Relaxed point defects in NiMgCdO4 (Imma)

Each is one defect in a periodic cell, named by the atoms that it adds and removes. Nearby atoms may have rearranged, and its site needn't be the most stable one. Unless it was free, the lattice is the bulk crystal's, which may come from another functional.

Cd in place of one O atom (Cd13Mg12Ni12O47, charge +2), loosely relaxed in r2SCAN:
84
Lattice="9.0019 -2.9563 -4.367 9.0019 2.9563 4.367 0 -5.9127 8.734" pbc="T T T"
Ni 9.082 -2.949 -4.283
O 9.068 -3.048 -2.352
Cd 10.231 -1.472 -1.298
O 10.833 -4.461 -0.023
O 7.262 -4.444 -0.024
Ni 6.045 -2.956 0.04
Ni 12.084 -2.998 0.024
O 4.822 -1.464 -0.005
O 13.198 -1.488 0.044
O 7.288 -1.467 0.058
Cd 9.047 -4.438 1.236
O 11.965 -2.757 1.844
O 12.017 -0.181 1.833
O 6.027 -0.119 1.843
O 6.04 -2.763 1.879
Mg 4.523 -1.464 2.15
Mg 13.532 -1.54 2.193
Mg 7.554 -1.447 2.185
Mg 1.52 -1.537 2.291
Mg 16.529 -1.527 2.258
Mg 10.542 -1.499 2.396
O 9.091 -6.103 2.526
O 3.042 -2.772 2.509
O 9.042 -2.769 2.515
O 15.017 -2.805 2.516
O 15.044 -0.168 2.51
O 2.956 -0.098 2.526
O 9.12 -0.086 2.558
Cd 11.102 1.5 2.782
Cd 12.07 -4.418 3.149
Cd 6.1 -4.442 3.155
Cd 6.057 1.495 3.233
O 7.897 -7.402 4.307
O 4.317 -1.531 4.265
O 7.834 -1.468 4.301
O 13.833 -1.488 4.315
O 10.341 -7.411 4.367
Ni 9.113 -5.934 4.372
O 7.876 -4.47 4.434
O 4.281 -4.425 4.378
O 10.297 -4.43 4.445
O 13.838 -4.443 4.431
Ni 3.068 -2.959 4.362
Ni 9.055 -2.962 4.387
Ni 15.056 -2.966 4.387
O 10.251 -1.464 4.405
Ni 9.021 0.005 4.47
O 7.818 1.505 4.524
O 10.229 1.463 4.643
Cd 12.299 -7.426 5.459
Cd 6.064 -1.447 5.543
Cd 12.097 -1.454 5.598
O 3.132 -5.766 6.21
O 15.069 -5.792 6.206
O 3.091 -3.111 6.229
O 9.058 -3.134 6.235
O 15.073 -3.137 6.238
O 9.106 -5.827 6.311
O 8.993 0.145 6.317
Cd 7.502 -7.396 6.484
Mg 4.604 -4.365 6.472
Mg 7.573 -4.397 6.515
Mg 13.574 -4.444 6.536
Mg 16.565 -4.457 6.585
Mg 1.605 -4.399 6.558
Mg 10.551 -4.404 6.551
O 6.082 -5.763 6.817
O 6.094 -3.085 6.826
O 12.044 -3.138 6.836
O 11.985 -5.821 6.853
Cd 9.067 -1.527 7.571
O 4.889 -4.418 8.537
O 7.248 -4.421 8.573
O 13.313 -4.341 8.58
Ni 6.056 -5.914 8.713
Ni 12.069 -5.899 8.706
O 10.806 -4.409 8.703
Ni 6.066 -2.935 8.691
Ni 12.063 -2.938 8.678
O 7.283 -1.483 8.816
O 10.84 -1.473 8.816
Cd 8.851 -4.429 9.865
Cd 13.729 -4.458 10.695
O 9.17 -2.869 11.306

Cd in place of one O atom (Cd13Mg12Ni12O47, charge +4), loosely relaxed in r2SCAN:
84
Lattice="9.0019 -2.9563 -4.367 9.0019 2.9563 4.367 0 -5.9127 8.734" pbc="T T T"
O 8.982 -3.171 -2.504
Cd 8.952 -1.513 -1.236
O 10.795 -4.435 -0.264
Ni 11.988 -2.974 -0.066
O 7.261 -4.529 0.022
Ni 5.992 -3.018 -0.035
O 4.746 -1.56 0.037
O 7.162 -1.507 0.01
O 10.763 -1.517 -0.002
Ni 5.913 -0.052 -0.028
Ni 11.974 -0.048 0.013
O 13.196 -1.525 0.093
Cd 9.366 -4.528 1.16
O 11.904 -2.862 1.807
O 5.936 -0.182 1.822
O 5.968 -2.84 1.857
O 11.99 -0.206 1.853
Mg 10.47 -1.455 2.045
Mg 4.478 -1.465 2.14
Mg 1.522 -1.431 2.053
Mg 7.42 -1.42 2.089
Mg 13.455 -1.565 2.211
Mg 16.497 -1.511 2.172
O 2.98 -2.85 2.42
O 8.881 -2.833 2.385
O 3.019 -0.176 2.44
O 8.919 -0.15 2.398
O 15.059 -2.893 2.541
O 14.989 -0.265 2.499
O 8.832 -5.973 2.615
Cd 7.062 -4.465 2.718
Cd 12 1.455 3.113
Cd 12.001 -4.426 3.207
Cd 5.937 1.396 3.181
O 10.155 -1.449 4.059
Ni 8.981 -2.883 4.201
O 4.18 -1.528 4.247
O 7.742 -1.478 4.243
Ni 8.947 0.021 4.23
Ni 2.929 -2.971 4.324
O 13.781 -1.553 4.316
O 10.158 1.493 4.332
O 7.746 -7.342 4.432
O 10.139 -7.328 4.351
O 4.103 -4.456 4.413
Ni 14.968 -3.019 4.395
O 7.745 1.466 4.426
Ni 8.962 -5.846 4.506
O 13.726 -4.481 4.473
O 10.189 -4.306 4.543
O 7.826 -4.25 4.684
Cd 11.986 -7.418 5.524
Cd 5.9 -1.532 5.52
Cd 5.871 -7.486 5.584
Cd 10.808 -1.531 6.022
O 9.093 0.04 6.136
O 2.862 -5.727 6.231
O 2.843 -3.076 6.182
O 14.923 -5.826 6.269
O 14.908 -3.151 6.296
O 8.947 -5.619 6.364
Mg 4.4 -4.424 6.513
Mg 7.276 -4.593 6.629
Mg 10.584 -4.632 6.626
Mg 13.452 -4.539 6.574
Mg 1.393 -4.415 6.588
Cd 13.449 -1.518 6.555
Mg 16.384 -4.509 6.68
O 5.819 -5.825 6.852
O 12.023 -5.841 6.889
O 5.991 -3.124 6.889
O 11.868 -3.142 6.868
Cd 8.641 -1.244 7.698
O 4.712 -4.461 8.622
O 7.138 -4.486 8.671
O 10.71 -4.489 8.686
O 13.124 -4.429 8.685
O 10.634 -1.472 8.717
Ni 17.949 -5.895 8.751
Ni 5.925 -3.024 8.77
Ni 11.886 -2.98 8.772
O 7.119 -1.577 8.959
Cd 8.918 -4.341 9.929
O 8.917 -2.736 11.271

Cd in place of one O atom (Cd13Mg12Ni12O47, charge +1, atomic moments summing to 1.1 μB), loosely relaxed in r2SCAN:
84
Lattice="9.0019 -2.9563 -4.367 9.0019 2.9563 4.367 0 -5.9127 8.734" pbc="T T T"
Ni 9.074 -2.949 -4.287
O 9.064 -3.046 -2.355
Cd 10.222 -1.475 -1.239
O 10.836 -4.479 -0.028
O 7.268 -4.446 -0.035
Ni 6.045 -2.959 0.031
Ni 12.062 -3.003 0.027
O 4.822 -1.468 -0.01
O 7.287 -1.471 0.057
O 13.182 -1.486 0.057
Cd 9.062 -4.437 1.225
O 6.026 -0.125 1.849
O 6.038 -2.776 1.867
O 11.948 -2.761 1.864
O 12.014 -0.172 1.857
Mg 4.52 -1.475 2.166
Mg 7.545 -1.451 2.187
Mg 13.519 -1.547 2.179
Mg 16.525 -1.531 2.247
Mg 1.52 -1.533 2.291
Mg 10.538 -1.495 2.378
O 9.089 -6.099 2.525
O 3.027 -2.786 2.498
O 9.032 -2.77 2.515
O 15.016 -2.809 2.507
O 15.045 -0.172 2.501
O 2.959 -0.113 2.511
O 9.107 -0.088 2.553
Cd 11.131 1.513 2.801
Cd 6.081 -4.445 3.165
Cd 12.077 -4.419 3.151
Cd 6.012 1.49 3.242
O 4.37 -1.611 4.233
O 7.895 -7.4 4.307
O 7.828 -1.472 4.307
O 13.838 -1.494 4.306
O 10.337 -7.41 4.36
Ni 9.111 -5.931 4.373
O 7.869 -4.468 4.439
O 4.283 -4.416 4.385
O 10.295 -4.429 4.444
O 13.842 -4.445 4.44
Ni 3.077 -2.964 4.357
Ni 9.051 -2.962 4.386
Ni 15.061 -2.969 4.379
O 10.246 -1.463 4.394
Ni 9.011 0.003 4.462
O 7.805 1.504 4.514
O 10.217 1.463 4.642
Cd 12.28 -7.419 5.477
Cd 6.038 -1.462 5.538
Cd 12.095 -1.456 5.579
O 3.139 -5.755 6.217
O 15.078 -5.789 6.219
O 3.097 -3.111 6.232
O 9.06 -3.137 6.236
O 15.082 -3.129 6.226
O 9.109 -5.829 6.312
O 8.99 0.145 6.31
Cd 7.508 -7.394 6.488
Mg 1.605 -4.394 6.55
Mg 4.608 -4.365 6.48
Mg 7.576 -4.399 6.525
Mg 16.566 -4.455 6.587
Mg 10.56 -4.407 6.556
Mg 13.578 -4.434 6.557
O 6.083 -5.765 6.827
O 11.998 -5.801 6.846
O 6.101 -3.087 6.842
O 12.04 -3.123 6.829
Cd 9.077 -1.524 7.569
O 4.886 -4.418 8.555
O 7.254 -4.424 8.588
O 13.39 -4.236 8.565
Ni 6.055 -5.916 8.721
Ni 12.036 -5.901 8.712
O 10.825 -4.388 8.703
Ni 6.07 -2.939 8.703
Ni 12.077 -2.922 8.675
O 7.289 -1.486 8.816
O 10.82 -1.47 8.828
Cd 8.878 -4.429 9.852
Cd 13.74 -4.466 10.651
O 9.17 -2.866 11.3

Cd in place of one O atom (Cd13Mg12Ni12O47, charge +3, atomic moments summing to 0.9 μB), loosely relaxed in r2SCAN:
84
Lattice="9.0019 -2.9563 -4.367 9.0019 2.9563 4.367 0 -5.9127 8.734" pbc="T T T"
O 8.978 -3.175 -2.493
Cd 8.949 -1.526 -1.211
O 10.81 -4.447 -0.271
Ni 11.996 -2.979 -0.066
O 7.237 -4.518 0.008
Ni 5.977 -3.008 -0.041
O 4.729 -1.546 0.027
O 7.14 -1.494 0.001
O 10.773 -1.521 -0.003
Ni 11.976 -0.054 0.015
Ni 5.904 -0.043 -0.029
Ni 17.95 0.017 0.023
O 13.203 -1.525 0.091
Cd 9.356 -4.51 1.132
O 11.917 -2.874 1.805
O 5.944 -2.83 1.844
O 5.938 -0.18 1.821
O 11.967 -0.221 1.856
Mg 4.474 -1.459 2.134
Mg 10.436 -1.496 2.051
Mg 1.521 -1.437 2.058
Mg 7.433 -1.432 2.088
Mg 13.445 -1.568 2.211
Mg 16.487 -1.516 2.179
O 8.857 -2.824 2.282
O 2.988 -2.851 2.418
O 3.015 -0.172 2.437
O 8.917 -0.141 2.405
O 15.045 -2.893 2.543
O 14.976 -0.263 2.492
O 8.853 -5.97 2.621
Cd 7.11 -4.413 2.705
Cd 11.972 1.449 3.106
Cd 11.972 -4.431 3.22
Cd 5.952 1.401 3.18
O 10.151 -1.442 4.065
Ni 8.971 -2.894 4.242
O 4.184 -1.53 4.241
O 7.724 -1.461 4.244
Ni 8.941 0.017 4.237
Ni 2.938 -2.976 4.317
O 13.769 -1.549 4.316
O 10.16 1.495 4.348
O 7.746 -7.346 4.43
O 10.146 -7.336 4.352
O 4.109 -4.464 4.419
Ni 14.965 -3.007 4.395
O 7.74 1.474 4.436
Ni 8.967 -5.847 4.516
O 13.724 -4.476 4.478
O 10.201 -4.33 4.58
O 7.809 -4.289 4.705
Cd 11.98 -7.413 5.522
Cd 5.909 -1.528 5.509
Cd 5.884 -7.48 5.583
Cd 10.832 -1.534 6.003
O 9.082 0.041 6.149
O 2.859 -5.723 6.232
O 2.854 -3.077 6.179
O 14.938 -5.813 6.279
O 14.93 -3.133 6.304
O 8.955 -5.636 6.385
Mg 4.402 -4.417 6.515
Mg 7.281 -4.605 6.628
Mg 10.595 -4.639 6.616
Mg 13.467 -4.53 6.582
Mg 1.39 -4.404 6.586
Cd 13.47 -1.518 6.569
Mg 16.404 -4.487 6.685
O 5.812 -5.82 6.852
O 12.042 -5.84 6.894
O 6.013 -3.115 6.897
O 11.888 -3.147 6.869
Cd 8.61 -1.321 7.635
O 4.709 -4.445 8.625
O 7.139 -4.478 8.674
O 10.713 -4.489 8.68
O 13.127 -4.43 8.694
O 10.629 -1.48 8.703
Ni 5.927 -3.012 8.778
Ni 11.885 -2.978 8.77
O 7.124 -1.564 8.964
Cd 8.924 -4.345 9.934
O 8.923 -2.739 11.274

Cd in place of one Ni atom (Cd13Mg12Ni11O48, charge -2), relaxed in r2SCAN:
84
Lattice="9.0019 -2.9563 -4.367 9.0019 2.9563 4.367 0 -5.9127 8.734" pbc="T T T"
O 9 -3.298 -2.156
Cd 8.998 -1.462 -1.233
O 7.155 -4.467 -0.061
O 10.845 -4.467 -0.061
Ni 5.983 -2.958 -0.025
Ni 12.019 -2.96 -0.025
O 4.78 -1.473 0.04
O 7.218 -1.48 0.048
O 10.783 -1.479 0.047
O 13.221 -1.472 0.04
Ni 6.002 -0.001 -0.002
Ni 12 -0.001 -0.001
Cd 8.999 -4.344 1.066
O 6.003 -2.801 1.84
O 11.999 -2.8 1.841
O 6.005 -0.172 1.854
O 11.997 -0.171 1.853
Mg 1.511 -1.586 2.221
Mg 16.49 -1.586 2.223
Mg 4.512 -1.479 2.156
Mg 7.497 -1.487 2.178
Mg 10.504 -1.487 2.177
Mg 13.49 -1.478 2.157
O 9 -5.926 2.439
O 3.071 -2.82 2.518
O 9.001 -2.801 2.483
O 14.93 -2.818 2.52
O 3.003 -0.184 2.469
O 9.001 -0.19 2.52
O 14.997 -0.185 2.469
Cd 6.035 -4.437 3.158
Cd 11.967 -4.437 3.159
Cd 6.034 1.466 3.162
Cd 11.969 1.468 3.165
O 7.621 -7.043 4.18
O 10.379 -7.043 4.181
Ni 9 -5.781 4.313
O 7.754 -1.562 4.28
O 10.249 -1.561 4.28
O 4.275 -1.453 4.28
O 13.727 -1.453 4.28
Ni 3.074 -2.957 4.366
Ni 9.001 -2.958 4.365
Ni 14.927 -2.957 4.366
Ni 9 -0.135 4.419
Cd 8.999 2.955 4.365
O 4.275 -4.462 4.451
O 13.727 -4.462 4.452
O 7.753 -4.354 4.451
O 10.249 -4.355 4.452
O 7.621 1.128 4.552
O 10.379 1.128 4.55
Cd 6.033 -7.381 5.569
Cd 11.97 -7.381 5.566
Cd 6.035 -1.477 5.575
Cd 11.967 -1.478 5.573
O 9.002 -5.727 6.212
O 3.071 -3.095 6.213
O 9.001 -3.114 6.248
O 14.93 -3.096 6.213
O 3.004 -5.73 6.263
O 14.997 -5.73 6.264
O 9 0.011 6.294
Mg 1.511 -4.329 6.51
Mg 16.49 -4.329 6.509
Mg 4.512 -4.436 6.575
Mg 7.498 -4.429 6.553
Mg 10.504 -4.429 6.555
Mg 13.489 -4.436 6.575
O 6.005 -5.743 6.877
O 11.996 -5.743 6.879
O 6.003 -3.114 6.892
O 11.998 -3.115 6.892
Cd 9 -1.572 7.666
O 4.781 -4.442 8.691
O 7.219 -4.436 8.683
O 10.784 -4.436 8.684
O 13.22 -4.442 8.692
Ni 5.983 -2.957 8.757
Ni 12.018 -2.955 8.757
O 7.154 -1.447 8.792
O 10.845 -1.448 8.793
Cd 9 -4.453 9.965
O 9.001 -2.616 10.887

Cd in place of one Ni atom (Cd13Mg12Ni11O48, charge -1, atomic moments summing to 0.9 μB), loosely relaxed in r2SCAN:
84
Lattice="9.0019 -2.9563 -4.367 9.0019 2.9563 4.367 0 -5.9127 8.734" pbc="T T T"
O 9 -3.271 -2.242
Cd 9 -1.445 -1.231
O 7.174 -4.464 -0.069
O 10.828 -4.464 -0.069
Ni 5.995 -2.961 -0.027
Ni 12.006 -2.961 -0.027
O 4.791 -1.475 0.036
O 7.225 -1.484 0.046
O 10.776 -1.484 0.045
O 13.21 -1.474 0.036
Ni 6.008 -0.002 -0.001
Ni 11.993 -0.001 -0.002
Cd 9.001 -4.358 1.098
O 6.005 -2.802 1.835
O 11.997 -2.802 1.835
O 6.008 -0.177 1.852
O 11.993 -0.176 1.852
Mg 1.522 -1.591 2.209
Mg 16.479 -1.591 2.209
Mg 4.511 -1.483 2.155
Mg 7.498 -1.491 2.179
Mg 10.504 -1.491 2.179
Mg 13.49 -1.482 2.155
O 9 -5.954 2.446
O 3.066 -2.824 2.517
O 9.001 -2.8 2.489
O 14.935 -2.824 2.517
O 2.995 -0.189 2.465
O 9.001 -0.192 2.52
O 15.005 -0.188 2.465
Cd 6.02 -4.428 3.162
Cd 11.981 -4.428 3.161
Cd 6.007 1.464 3.153
Cd 11.993 1.464 3.153
O 7.635 -7.064 4.204
O 10.366 -7.064 4.204
Ni 9.001 -5.79 4.319
O 7.756 -1.554 4.286
O 10.246 -1.554 4.286
O 4.259 -1.459 4.278
O 13.742 -1.459 4.278
O 7.756 -4.362 4.445
O 10.245 -4.362 4.445
Ni 3.064 -2.957 4.366
Ni 9.001 -2.957 4.366
Ni 14.938 -2.957 4.366
Ni 9.001 -0.125 4.413
Cd 9 2.955 4.366
O 4.259 -4.456 4.454
O 13.742 -4.455 4.454
O 7.635 1.149 4.527
O 10.366 1.149 4.527
Cd 6.008 -7.379 5.579
Cd 11.993 -7.38 5.578
Cd 6.02 -1.487 5.57
Cd 11.981 -1.486 5.57
O 9.001 -5.723 6.212
O 3.066 -3.09 6.215
O 9.001 -3.115 6.243
O 14.935 -3.09 6.215
O 2.996 -5.726 6.267
O 15.005 -5.726 6.267
O 9 0.039 6.286
Mg 1.523 -4.324 6.523
Mg 16.478 -4.324 6.523
Mg 4.511 -4.432 6.577
Mg 7.497 -4.424 6.553
Mg 10.504 -4.424 6.553
Mg 13.49 -4.432 6.577
O 6.008 -5.739 6.88
O 11.993 -5.739 6.879
O 6.004 -3.113 6.897
O 11.997 -3.113 6.896
Cd 9.001 -1.557 7.634
O 4.792 -4.44 8.696
O 7.225 -4.431 8.686
O 10.776 -4.431 8.686
O 13.21 -4.44 8.696
Ni 5.995 -2.954 8.759
Ni 12.006 -2.954 8.759
O 7.174 -1.451 8.801
O 10.828 -1.45 8.801
Cd 9 -4.469 9.962
O 9.001 -2.644 10.974

Ni in place of one O atom (Cd12Mg12Ni13O47, charge +2, atomic moments summing to 1.9 μB), loosely relaxed in r2SCAN:
84
Lattice="9.0019 -2.9563 -4.367 9.0019 2.9563 4.367 0 -5.9127 8.734" pbc="T T T"
Ni 9.096 -2.91 -4.299
O 9.231 -2.901 -2.398
Ni 10.448 -1.482 -2.067
Cd 7.683 -1.5 -1.941
O 11.708 -2.875 -1.793
O 10.79 -4.482 -0.003
O 7.232 -4.42 -0.012
O 4.75 -1.459 0.027
O 13.146 -1.465 0.022
Ni 5.992 -2.956 0.072
Ni 11.985 -2.984 0.051
O 7.201 -1.459 0.19
Cd 9.029 -4.426 1.27
O 5.986 -2.788 1.911
O 11.882 -2.719 1.878
O 5.863 -0.061 1.904
O 11.98 -0.112 1.879
Mg 4.498 -1.531 2.184
Mg 13.463 -1.511 2.187
Mg 1.468 -1.509 2.316
Mg 7.481 -1.45 2.266
Mg 16.479 -1.548 2.296
Mg 10.469 -1.434 2.424
O 9.068 -6.116 2.525
O 14.965 -2.79 2.506
O 2.976 -2.732 2.481
O 15.048 -0.139 2.533
O 8.978 -2.769 2.569
O 8.967 -0.103 2.621
Cd 12.007 -4.429 3.119
Cd 6.13 -4.455 3.198
Cd 11.737 1.542 3.241
Cd 6.233 1.523 3.371
O 4.295 -1.557 4.215
O 10.351 -7.416 4.348
O 4.26 -4.434 4.336
Ni 3.04 -2.962 4.346
O 13.8 -1.485 4.312
O 7.865 -7.403 4.391
Ni 9.111 -5.971 4.368
O 10.271 -4.432 4.447
O 13.82 -4.445 4.387
Ni 9.016 -2.975 4.431
Ni 15.033 -2.961 4.372
O 7.786 -1.474 4.393
O 10.196 -1.459 4.434
O 7.862 -4.509 4.505
Ni 8.991 0.007 4.509
O 10.216 1.458 4.621
O 7.853 1.551 4.645
Cd 5.946 -1.467 5.561
Cd 12.054 -1.428 5.59
O 3.166 -5.821 6.162
O 14.919 -5.826 6.23
O 3.085 -3.132 6.204
O 15.09 -3.113 6.221
O 9.226 -5.962 6.28
O 9.036 -3.174 6.282
Mg 4.587 -4.392 6.446
O 8.979 0.182 6.372
Mg 1.595 -4.453 6.546
Mg 10.517 -4.42 6.544
Mg 13.58 -4.323 6.455
Mg 16.539 -4.465 6.601
Mg 7.57 -4.422 6.575
O 11.994 -3.154 6.761
O 6.11 -3.115 6.836
O 11.683 -6.018 6.914
O 6.124 -5.806 6.859
Cd 9.035 -1.531 7.576
O 13.274 -4.338 8.41
O 4.855 -4.423 8.483
O 10.777 -4.38 8.637
Ni 12.034 -2.946 8.627
Ni 6.015 -5.901 8.742
Ni 11.96 -5.883 8.733
O 7.266 -4.447 8.677
Ni 6.055 -2.956 8.681
O 7.252 -1.496 8.831
O 10.815 -1.493 8.81
Cd 9.047 -4.448 9.931
Cd 13.998 -4.465 10.322
Cd 4.038 -4.422 10.372
O 9.069 -2.837 11.307

Ni in place of one O atom (Cd12Mg12Ni13O47, charge +4), loosely relaxed in r2SCAN:
84
Lattice="9.0019 -2.9563 -4.367 9.0019 2.9563 4.367 0 -5.9127 8.734" pbc="T T T"
Ni 9.1 -2.926 -4.305
O 9.262 -2.91 -2.427
Cd 7.865 -1.51 -1.656
O 10.787 -4.452 -0.017
O 7.213 -4.411 -0.015
Ni 11.998 -2.986 0.016
O 13.143 -1.461 -0.03
Ni 6.007 0.007 0.019
Ni 5.971 -2.95 0.081
O 4.751 -1.463 0.068
O 7.166 -1.462 0.293
Cd 9 -4.444 1.27
O 11.891 -2.718 1.81
O 11.89 -0.172 1.785
O 5.948 -2.799 1.929
O 5.843 -0.063 1.913
Mg 4.476 -1.521 2.157
Mg 13.47 -1.448 2.162
Mg 1.487 -1.521 2.257
Mg 7.452 -1.473 2.317
Mg 16.472 -1.538 2.293
Mg 10.418 -1.452 2.403
O 14.947 -2.763 2.491
O 2.981 -2.736 2.489
O 15.062 -0.086 2.517
O 2.729 0.079 2.527
O 9.084 -6.121 2.551
O 8.957 -2.792 2.574
O 8.921 -0.116 2.619
Cd 11.982 -4.418 3.102
Cd 6.125 -4.465 3.184
Cd 11.942 1.48 3.164
Cd 6.363 1.523 3.278
O 4.223 -1.458 4.23
O 4.249 -4.45 4.333
O 13.808 -4.441 4.349
Ni 3.026 -2.962 4.343
O 13.783 -1.463 4.284
O 7.82 -7.408 4.411
O 10.335 -7.401 4.438
Ni 9.081 -5.952 4.383
O 10.251 -4.438 4.439
Ni 9.001 -2.977 4.433
Ni 15.014 -2.953 4.353
O 7.78 -1.472 4.413
O 10.19 -1.47 4.416
O 7.846 -4.516 4.507
Ni 9.007 0.013 4.491
O 10.268 1.463 4.522
O 7.886 1.558 4.644
Cd 5.647 -7.391 5.466
Cd 5.94 -1.462 5.587
Cd 12.049 -1.43 5.584
O 3.124 -5.815 6.137
O 14.917 -5.809 6.215
O 3.088 -3.127 6.192
O 15.076 -3.121 6.213
O 9.234 -5.959 6.277
O 9.025 -3.176 6.278
Mg 4.58 -4.444 6.439
Mg 13.555 -4.328 6.405
O 8.993 0.2 6.351
Ni 10.508 -7.393 6.524
Mg 1.608 -4.465 6.533
Mg 10.517 -4.396 6.527
Mg 16.539 -4.454 6.567
Mg 7.559 -4.425 6.585
O 12.004 -3.152 6.766
O 6.09 -3.137 6.817
O 11.699 -6.006 6.859
O 6.165 -5.851 6.86
Cd 9.022 -1.518 7.548
O 13.163 -4.468 8.416
O 4.855 -4.444 8.46
O 10.759 -4.406 8.618
Ni 12.011 -2.954 8.638
Ni 11.954 -5.889 8.699
O 7.265 -4.451 8.689
Ni 6.044 -2.961 8.662
O 7.236 -1.487 8.799
O 10.828 -1.487 8.786
Cd 9.07 -4.448 9.96
Cd 4.117 -4.403 10.396
O 9.058 -2.813 11.315

Ni in place of one O atom (Cd12Mg12Ni13O47, charge +3, atomic moments summing to 1 μB), loosely relaxed in r2SCAN:
84
Lattice="9.0019 -2.9563 -4.367 9.0019 2.9563 4.367 0 -5.9127 8.734" pbc="T T T"
Ni 9.089 -2.935 -4.293
O 9.22 -2.908 -2.4
Cd 7.656 -1.504 -1.951
O 11.702 -2.881 -1.827
O 10.794 -4.477 0.002
O 7.231 -4.419 -0.01
Ni 11.984 -2.983 0.047
O 4.757 -1.458 0.019
O 13.144 -1.466 0.011
Ni 5.99 -2.96 0.071
O 7.2 -1.459 0.186
Cd 9.019 -4.435 1.28
O 5.986 -2.788 1.906
O 11.876 -2.721 1.861
O 5.866 -0.065 1.904
O 11.972 -0.115 1.862
Mg 4.498 -1.535 2.168
Mg 13.463 -1.51 2.191
Mg 16.463 -1.562 2.304
Mg 1.462 -1.525 2.32
Mg 7.482 -1.456 2.264
Mg 10.46 -1.44 2.439
O 9.097 -6.124 2.546
O 14.951 -2.796 2.509
O 2.976 -2.732 2.485
O 15.04 -0.142 2.528
O 8.979 -2.774 2.572
O 8.967 -0.103 2.624
Cd 12.009 -4.426 3.125
Cd 6.121 -4.448 3.192
Cd 11.737 1.539 3.244
Cd 6.273 1.518 3.349
O 4.277 -1.529 4.205
O 4.258 -4.434 4.336
Ni 3.038 -2.962 4.345
O 13.798 -1.484 4.313
O 7.873 -7.406 4.396
Ni 9.099 -5.947 4.374
O 13.822 -4.443 4.39
Ni 9.012 -2.976 4.432
Ni 15.033 -2.959 4.375
O 7.785 -1.473 4.396
O 10.192 -1.462 4.443
O 10.346 -7.416 4.453
O 7.856 -4.51 4.5
O 10.27 -4.429 4.451
Ni 8.994 0.005 4.51
O 10.224 1.45 4.628
O 7.856 1.55 4.655
Cd 5.939 -1.465 5.557
Cd 12.058 -1.429 5.596
O 3.172 -5.824 6.162
O 14.931 -5.818 6.234
O 3.089 -3.124 6.204
O 15.103 -3.11 6.224
O 9.215 -5.958 6.28
O 9.029 -3.176 6.282
Mg 13.589 -4.313 6.45
O 8.97 0.178 6.372
Ni 10.451 -7.403 6.527
Mg 1.618 -4.452 6.54
Mg 4.587 -4.386 6.452
Mg 10.515 -4.408 6.546
Mg 16.548 -4.461 6.605
Mg 7.556 -4.409 6.58
O 11.997 -3.154 6.764
O 6.103 -3.105 6.838
O 11.676 -6.018 6.886
O 6.123 -5.798 6.86
Cd 9.032 -1.534 7.574
O 13.25 -4.371 8.403
O 4.851 -4.423 8.49
O 10.78 -4.382 8.641
Ni 12.031 -2.945 8.626
Ni 6.017 -5.895 8.744
Ni 11.966 -5.883 8.736
O 7.268 -4.444 8.68
Ni 6.056 -2.954 8.683
O 7.253 -1.494 8.832
O 10.819 -1.491 8.808
Cd 9.043 -4.444 9.941
Cd 14 -4.451 10.318
Cd 4.095 -4.413 10.413
O 9.101 -2.831 11.329

Ni in place of one Mg atom (Cd12Mg11Ni13O48, charge +2), relaxed in r2SCAN:
84
Lattice="9.0019 -2.9563 -4.367 9.0019 2.9563 4.367 0 -5.9127 8.734" pbc="T T T"
O 8.986 -3.142 -2.507
Cd 8.978 -1.478 -1.239
O 7.219 -4.439 -0.093
O 10.767 -4.446 -0.054
Ni 6.001 -2.956 -0.001
O 7.217 -1.475 0.04
Ni 11.949 0.008 0.05
Ni 11.958 -2.965 0.052
O 4.784 -1.474 0.09
O 13.165 -1.476 0.142
O 10.673 -1.479 0.244
Cd 8.969 -4.467 1.181
O 6.049 -2.792 1.868
O 6.044 -0.148 1.873
O 11.865 -2.734 1.95
O 11.867 -0.222 1.95
Mg 7.523 -1.472 2.128
Mg 1.501 -1.478 2.182
Mg 4.527 -1.464 2.211
Ni 10.501 -1.478 2.183
Mg 13.484 -1.485 2.235
Mg 16.477 -1.493 2.153
O 9.138 -2.737 2.413
O 9.139 -0.22 2.415
O 9.007 -6.075 2.499
O 3.017 -2.771 2.505
O 14.961 -2.81 2.492
O 14.956 -0.164 2.496
O 2.995 -0.136 2.572
Cd 12.042 -4.465 3.174
Cd 5.97 -4.444 3.155
Cd 5.902 1.485 3.189
Cd 12.036 1.51 3.183
O 10.334 -1.478 4.122
O 7.84 -1.48 4.222
O 7.788 -7.39 4.298
O 10.222 -7.394 4.316
Ni 9.056 -2.964 4.313
O 13.787 -1.482 4.325
Ni 9.049 0.008 4.314
Ni 9.012 -5.91 4.357
O 4.215 -4.435 4.434
O 7.819 -4.398 4.372
O 10.246 -4.447 4.413
O 13.783 -4.438 4.449
Ni 2.998 -2.952 4.374
Ni 15 -2.964 4.367
O 4.2 -1.441 4.366
O 7.804 1.439 4.365
O 10.238 1.49 4.418
Ni 9.005 2.951 4.358
Cd 6.102 -1.486 5.541
Cd 6.033 -7.38 5.576
Cd 12.007 -7.392 5.578
Cd 12.026 -1.478 5.603
O 2.996 -5.751 6.232
O 15.006 -5.76 6.237
O 9 -5.73 6.224
O 2.991 -3.118 6.229
O 9.024 -3.089 6.158
O 15.01 -3.13 6.232
O 9.008 0.135 6.161
Mg 1.501 -4.434 6.55
Mg 4.499 -4.426 6.548
Mg 7.5 -4.419 6.525
Mg 10.503 -4.434 6.55
Mg 13.506 -4.45 6.573
Mg 16.506 -4.442 6.55
O 11.982 -5.78 6.94
O 5.995 -5.739 6.866
O 5.999 -3.109 6.861
O 12.006 -3.139 6.874
Cd 8.998 -1.478 7.52
O 7.221 -4.431 8.649
Ni 6.004 -5.905 8.731
O 13.187 -4.471 8.726
O 4.777 -4.431 8.677
O 10.759 -4.422 8.686
Ni 6.001 -2.956 8.733
Ni 11.992 -2.959 8.742
O 7.226 -1.482 8.788
O 10.783 -1.475 8.783
Cd 8.962 -4.404 9.925
O 9.012 -2.794 11.237
